Relaxed structures from a DFT study of Cl substituting for Si at the (011) twin boundary in MnP-type NiSi

They can include metastable forms and reference structures, such as a clean host or a free molecule. Learned potentials proposed many of the starting structures, and made any amorphous part.

A bicrystal and its third vector (ClNi80Si79), relaxed in r2SCAN:
160
Lattice="5.111 6.4961 -0.0055 -5.111 6.4961 0.006 -0.0323 0.0011 28.803" pbc="T T T"
Ni 1.277 2.074 -0.003
Ni -1.278 2.721 0.006
Ni -1.278 5.321 0.004
Ni 3.833 5.321 -0.001
Ni -3.833 5.969 0.005
Ni 1.277 5.969 -0.001
Ni 1.277 8.568 0.003
Ni -1.278 9.217 0.008
Si 0.401 3.998 0.949
Si -0.401 0.75 0.955
Si -0.402 7.245 0.957
Si 0.401 10.494 0.95
Si -2.846 5.526 1.964
Si 2.266 5.528 1.958
Si -2.267 8.775 1.967
Si 2.845 8.775 1.96
Ni -1.218 4.199 2.688
Ni -3.893 7.445 2.689
Ni 1.218 7.448 2.684
Ni -1.219 10.694 2.69
Ni 1.315 3.652 3.07
Ni -1.317 6.898 3.077
Ni 3.797 6.897 3.068
Ni 1.316 10.146 3.069
Si -0.347 2.33 3.844
Si 0.345 5.581 3.842
Si -0.347 8.828 3.849
Si 0.347 12.073 3.844
Si -2.185 3.983 4.793
Si 2.922 3.98 4.789
Si -2.924 7.23 4.794
Si 2.19 7.229 4.787
Ni 1.237 2.682 5.582
Ni -1.244 5.929 5.594
Ni 3.871 5.927 5.585
Ni 1.244 9.184 5.582
Ni -1.318 2.098 5.928
Ni -3.791 5.346 5.935
Ni 1.313 5.342 5.92
Ni -1.32 8.598 5.934
Si 0.358 0.796 6.698
Si -0.361 4.039 6.723
Si 0.367 7.296 6.684
Si -0.357 10.541 6.706
Si -2.19 5.671 7.679
Si 2.919 5.665 7.666
Si -2.933 8.928 7.673
Si 2.203 8.931 7.666
Ni -1.238 7.635 8.424
Ni 3.871 7.613 8.439
Ni 1.23 4.381 8.456
Ni 1.242 10.86 8.452
Ni -1.31 3.798 8.819
Ni -3.802 7.023 8.78
Ni 1.32 7.045 8.756
Ni -1.304 10.27 8.783
Si 0.366 2.471 9.583
Si -0.373 5.784 9.57
Si 0.38 8.974 9.616
Si -0.375 12.223 9.596
Si -2.898 4.126 10.545
Si 2.241 4.127 10.49
Si -2.229 7.41 10.505
Si 2.878 7.373 10.516
Ni -1.266 2.695 11.329
Ni -3.891 6.031 11.312
Ni 1.278 6.099 11.291
Ni -1.245 9.324 11.33
Ni 1.378 2.181 11.638
Ni -1.369 5.67 11.634
Ni 3.73 5.487 11.689
Ni 1.342 8.819 11.753
Cl 0.064 4.126 12.441
Si -0.289 0.877 12.461
Si -0.278 7.477 12.459
Si 0.264 10.708 12.452
Si -2.196 8.982 13.449
Si -2.956 5.715 13.457
Si 2.167 5.813 13.46
Si 2.919 8.978 13.527
Ni 1.235 3.828 14.418
Ni -1.327 7.005 14.405
Ni 3.808 7.022 14.447
Ni -3.875 7.674 14.376
Ni 1.23 7.676 14.447
Ni 1.219 10.276 14.423
Ni -1.325 10.913 14.404
Ni -1.44 4.39 14.759
Si -0.397 2.466 15.407
Si 0.331 5.743 15.398
Si -0.465 8.983 15.369
Si 0.361 12.248 15.364
Si 2.197 4.185 16.363
Si -2.333 7.44 16.368
Si 2.78 7.454 16.391
Si -2.972 4.213 16.46
Ni 3.823 5.532 17.103
Ni 1.143 8.769 17.136
Ni 1.171 2.258 17.164
Ni -1.292 5.532 17.159
Ni -1.378 2.842 17.493
Ni -3.864 6.085 17.518
Ni 1.251 6.076 17.501
Ni -1.382 9.327 17.485
Si -0.424 0.904 18.28
Si 0.294 4.143 18.271
Si -0.423 7.396 18.285
Si 0.264 10.651 18.283
Si -2.258 5.755 19.244
Si 2.864 5.753 19.214
Si -2.975 8.996 19.244
Si 2.128 9.003 19.221
Ni -1.305 3.806 20.023
Ni -3.939 7.054 20.031
Ni 1.179 7.051 20.013
Ni -1.305 10.3 20.028
Ni 1.256 4.393 20.354
Ni -1.38 7.635 20.379
Ni 3.728 7.636 20.361
Ni 1.247 10.883 20.367
Si 0.297 2.446 21.135
Si -0.424 5.687 21.141
Si 0.298 8.934 21.138
Si -0.429 12.187 21.145
Si 2.851 4.049 22.103
Si -2.257 4.053 22.106
Si -2.986 7.302 22.111
Si 2.129 7.297 22.099
Ni -1.304 2.104 22.881
Ni -3.938 5.353 22.882
Ni 1.174 5.352 22.876
Ni -1.303 8.598 22.888
Ni 1.248 2.689 23.22
Ni -1.379 5.937 23.223
Ni 3.731 5.937 23.22
Ni 1.251 9.184 23.217
Si 0.302 0.74 24.017
Si -0.433 3.988 24.021
Si 0.304 7.235 24.014
Si -0.431 10.483 24.021
Si -2.969 5.583 24.966
Si 2.143 5.583 24.962
Si -2.275 8.832 24.97
Si 2.837 8.83 24.961
Ni 1.174 3.654 25.734
Ni -1.306 6.903 25.738
Ni 3.806 6.901 25.735
Ni 1.175 10.149 25.734
Ni -1.403 4.202 26.125
Ni -3.839 7.45 26.127
Ni 1.271 7.45 26.119
Ni -1.402 10.7 26.124
Si -0.357 2.282 26.849
Si 0.224 5.53 26.843
Si 0.226 12.026 26.844
Si -0.355 8.78 26.851
Si -3.022 4 27.86
Si 2.091 4.001 27.853
Si -2.219 7.249 27.859
Si 2.891 7.249 27.854
